Relaxed point defects in HgBe4Te5 (I-4)

Each is one defect in a periodic cell, named by the atoms that it adds and removes. Nearby atoms may have rearranged, and its site needn't be the most stable one. Unless it was free, the lattice is the bulk crystal's, which may come from another functional.

One interstitial H atom (Be20HHg5Te25, charge +1), loosely relaxed in HSE06:
51
Lattice="0 9.1532 -5.8247 9.1532 0 -5.8247 -4.5766 -4.5766 -8.7371" pbc="T T T"
Be 1.752 3.633 -17.517
Te 3.538 2.477 -16.263
Te 0.004 4.544 -16.019
Hg 4.044 4.824 -14.991
Be 2.8 0.876 -14.562
Be -0.897 2.777 -14.561
H 5.545 4.001 -13.771
Te 1.029 1.98 -13.304
Te 4.578 -0.023 -13.119
Te 2.585 -3.592 -12.928
Te -2.56 3.524 -12.933
Te 2.524 5.594 -12.876
Te 6.774 3.424 -12.773
Be 3.665 -1.779 -11.67
Hg 0.019 -0.033 -11.674
Be 1.784 3.606 -11.658
Be -1.739 5.435 -11.679
Be 5.481 1.661 -11.575
Be -3.616 1.752 -11.647
Be 7.441 5.522 -11.607
Be 3.688 7.376 -11.641
Te -3.539 -2.6 -10.386
Te 5.647 -2.54 -10.435
Te 3.576 2.541 -10.372
Te 5.593 6.54 -10.395
Te 0.021 4.54 -10.191
Te 2.012 -1.051 -10.014
Te -1.979 0.983 -10.009
Te 7.187 0.967 -9.987
Be -2.8 -0.938 -8.753
Be 2.835 0.869 -8.753
Be -0.813 2.729 -8.771
Be 0.882 -2.815 -8.738
Be 6.365 -0.939 -8.714
Be 8.263 2.776 -8.713
Hg 4.595 4.544 -8.724
Be 0.938 6.313 -8.725
Te -1.025 -2.027 -7.468
Te 1.063 1.96 -7.461
Te -0.995 7.111 -7.467
Te 4.591 -0.029 -7.276
Te 6.595 3.518 -7.093
Te 2.592 5.563 -7.096
Hg 0.032 -0.05 -5.828
Be 5.501 1.743 -5.814
Be 1.807 3.639 -5.835
Hg 0.015 9.136 -5.832
Te 3.576 2.537 -4.556
Te 0.033 4.538 -4.35
Te 2.023 -1.056 -4.178
Be 2.822 0.887 -2.925

One interstitial H atom (Be20HHg5Te25, atomic moments summing to 0.6 μB), loosely relaxed in HSE06:
51
Lattice="0 9.1532 -5.8247 9.1532 0 -5.8247 -4.5766 -4.5766 -8.7371" pbc="T T T"
Be 1.737 3.628 -17.538
Te 3.498 2.496 -16.3
Te -0.008 4.547 -16.032
Hg 4.26 4.712 -14.821
Be 2.794 0.904 -14.598
Be -0.907 2.784 -14.563
H 5.56 4.016 -13.743
Te 1.02 1.992 -13.311
Te 4.561 0 -13.133
Te 2.573 -3.591 -12.943
Te -2.562 3.536 -12.927
Te 2.465 5.616 -12.905
Te 6.914 3.354 -12.67
Be 3.657 -1.771 -11.693
Hg -0.001 -0.01 -11.659
Be 1.77 3.643 -11.67
Be -1.763 5.47 -11.674
Be 3.648 7.352 -11.662
Be 5.514 1.678 -11.586
Be -3.634 1.768 -11.627
Be 7.453 5.468 -11.594
Te 5.612 -2.512 -10.469
Te -3.547 -2.595 -10.38
Te 3.578 2.545 -10.4
Te 5.577 6.537 -10.423
Te 0.002 4.54 -10.185
Te 2.014 -1.046 -10.03
Te 7.179 0.946 -9.962
Te -1.989 1.01 -9.991
Be 0.872 -2.805 -8.758
Be -2.814 -0.918 -8.751
Be 2.854 0.869 -8.77
Be 6.364 -0.973 -8.724
Be -0.814 2.741 -8.724
Be 8.263 2.776 -8.721
Hg 4.591 4.545 -8.748
Be 0.929 6.307 -8.726
Te -1.033 -2.012 -7.485
Te 1.098 1.948 -7.473
Te -1.002 7.079 -7.459
Te 4.591 -0.048 -7.286
Te 6.588 3.519 -7.1
Te 2.589 5.56 -7.098
Hg 0.019 -0.034 -5.83
Be 5.496 1.734 -5.831
Be 1.808 3.632 -5.833
Hg 0.005 9.116 -5.843
Te 3.58 2.537 -4.555
Te 0.065 4.551 -4.324
Te 2.016 -1.057 -4.175
Be 2.809 0.886 -2.926

One interstitial H atom (Be20HHg5Te25, charge -1), relaxed in HSE06:
51
Lattice="0 9.1532 -5.8247 9.1532 0 -5.8247 -4.5766 -4.5766 -8.7371" pbc="T T T"
Be 1.764 3.682 -17.475
Te 3.552 2.56 -16.236
Te 0.004 4.589 -16.011
Be 2.803 0.904 -14.602
Be -0.897 2.818 -14.554
Hg 4.571 4.58 -14.621
Te 1.03 1.99 -13.315
Te 8.015 7.145 -13.256
Te 4.564 -0.017 -13.138
Te 2.604 5.626 -12.951
Te 2.598 -3.574 -12.94
Te -2.599 3.53 -12.95
Te 6.516 3.588 -12.899
Be -1.803 5.506 -11.753
Be 3.653 -1.765 -11.667
Be 5.489 1.749 -11.671
Be 1.82 3.671 -11.735
Hg -0.081 0.084 -11.57
Be -3.663 1.703 -11.647
Be 7.283 5.508 -11.606
Be 3.644 7.449 -11.626
Te -3.549 -2.598 -10.443
Te 5.594 -2.563 -10.428
Te 3.566 2.568 -10.411
Te -0.002 4.576 -10.382
Te 5.549 6.61 -10.342
Te 7.165 1.004 -10.062
Te 2.001 -1.006 -10.032
Te -2.064 1.061 -9.971
Be -2.826 -0.903 -8.847
Be 6.327 -0.89 -8.789
Be 2.828 0.91 -8.767
Be 8.248 2.79 -8.767
Be 0.915 -2.787 -8.738
Hg 4.561 4.567 -8.748
Be -0.521 3.505 -8.279
Be 0.525 5.637 -8.28
Te -1.035 -1.971 -7.521
H 0.001 4.576 -7.459
Te 1.12 1.983 -7.415
Te 4.59 0.014 -7.296
Te 6.591 3.542 -7.125
Te 2.616 5.557 -7.041
Hg 0.095 -0.073 -5.788
Be 5.512 1.773 -5.821
Be 1.872 3.622 -5.774
Te 3.647 2.594 -4.506
Te -0.017 4.554 -4.4
Te 2.046 -1.051 -4.142
Be 2.842 0.894 -2.989
Hg 0.024 -0.007 -0.066
